Relaxed crystal structures

Ba3SrF8 (I4/mmm), relaxed in PBE0:
{"group": "I4/mmm", "cell": {"a": 6.109, "c": 12.204}, "sites": [["Ba", "2a", 0, 0, 0], ["Ba", "4d", 0, 0.5, 0.25], ["Sr", "2b", 0, 0, 0.5], ["F", "16m", 0.2421, 0.2421, 0.3786]]}

BaPbF6 (R-3m), relaxed in PBE0:
{"group": "R-3m", "cell": {"a": 7.652, "c": 7.646}, "sites": [["Pb", "3a", 0, 0, 0], ["Ba", "3b", 0, 0, 0.5], ["F", "18h", 0.1204, 0.8796, 0.1708]]}

BaPb3F8 (Pm), relaxed in PBE0:
{"group": "Pm", "cell": {"a": 6.625, "b": 3.965, "c": 7.782, "beta": 90.47}, "sites": [["Ba", "1a", 0.252, 0, 0.11], ["Pb", "1b", 0.2535, 0.5, 0.5997], ["Pb", "1b", 0.7396, 0.5, 0.9046], ["Pb", "1a", 0.7615, 0, 0.4026], ["F", "1a", 0.853, 0, 0.0699], ["F", "1b", 0.6789, 0.5, 0.5593], ["F", "1b", 0.1305, 0.5, 0.9125], ["F", "1a", 0.3932, 0, 0.434], ["F", "1a", 0.5002, 0, 0.8413], ["F", "1b", 0.0704, 0.5, 0.3322], ["F", "1b", 0.5295, 0.5, 0.1477], ["F", "1a", 1.0168, 0, 0.6224]]}

SrPb3F8 (Pm), relaxed in PBE0:
{"group": "Pm", "cell": {"a": 6.47, "b": 3.894, "c": 7.657, "beta": 90.37}, "sites": [["Sr", "1a", 0.252, 0, 0.11], ["Pb", "1b", 0.2478, 0.5, 0.605], ["Pb", "1b", 0.7409, 0.5, 0.9093], ["Pb", "1a", 0.7566, 0, 0.4018], ["F", "1a", 0.8653, 0, 0.0779], ["F", "1b", 0.6546, 0.5, 0.5672], ["F", "1b", 0.1405, 0.5, 0.9361], ["F", "1a", 0.3665, 0, 0.4244], ["F", "1a", 0.4892, 0, 0.854], ["F", "1b", 0.0472, 0.5, 0.3388], ["F", "1b", 0.5157, 0.5, 0.1542], ["F", "1a", 0.996, 0, 0.6421]]}

Ba2ZnF6 (I4/mmm), relaxed in PBE0:
{"group": "I4/mmm", "cell": {"a": 4.136, "c": 16.169}, "sites": [["Zn", "2a", 0, 0, 0], ["Ba", "4e", 0, 0, 0.348], ["F", "4c", 0, 0.5, 0], ["F", "4e", 0, 0, 0.1204], ["F", "4d", 0, 0.5, 0.25]]}

SrHg3F8 (Pm-3m), relaxed in PBE0:
{"group": "Pm-3m", "cell": {"a": 5.623}, "sites": [["Sr", "1a", 0, 0, 0], ["Hg", "3c", 0, 0.5, 0.5], ["F", "8g", 0.254, 0.254, 0.254]]}

SrBi2F8 (R-3m), relaxed in PBE0:
{"group": "R-3m", "cell": {"a": 4.082, "c": 31.897}, "sites": [["Sr", "3a", 0, 0, 0], ["Bi", "6c", 0, 0, 0.2227], ["F", "6c", 0, 0, 0.0762], ["F", "6c", 0, 0, 0.153], ["F", "6c", 0, 0, 0.3044], ["F", "6c", 0, 0, 0.4468]]}

BaPb2F6 (P-6), relaxed in PBE0:
{"group": "P-6", "cell": {"a": 6.656, "c": 3.848}, "sites": [["Pb", "1b", 0, 0, 0.5], ["Pb", "1c", "1/3", "2/3", 0], ["Ba", "1e", "2/3", "1/3", 0], ["F", "3j", 0.2456, 0.9852, 0], ["F", "3k", 0.5868, 0.9972, 0.5]]}

SrPb3F8 (I4/mmm), relaxed in PBE0:
{"group": "I4/mmm", "cell": {"a": 5.913, "c": 11.825}, "sites": [["Pb", "2a", 0, 0, 0], ["Pb", "4d", 0, 0.5, 0.25], ["Sr", "2b", 0, 0, 0.5], ["F", "16m", 0.2469, 0.2469, 0.3765]]}

SrPb3F8 (R-3m), relaxed in PBE0:
{"group": "R-3m", "cell": {"a": 4.183, "c": 40.975}, "sites": [["Sr", "3a", 0, 0, 0], ["Pb", "3b", 0, 0, 0.5], ["Pb", "6c", 0, 0, 0.2511], ["F", "6c", 0, 0, 0.061], ["F", "6c", 0, 0, 0.1879], ["F", "6c", 0, 0, 0.3137], ["F", "6c", 0, 0, 0.4368]]}
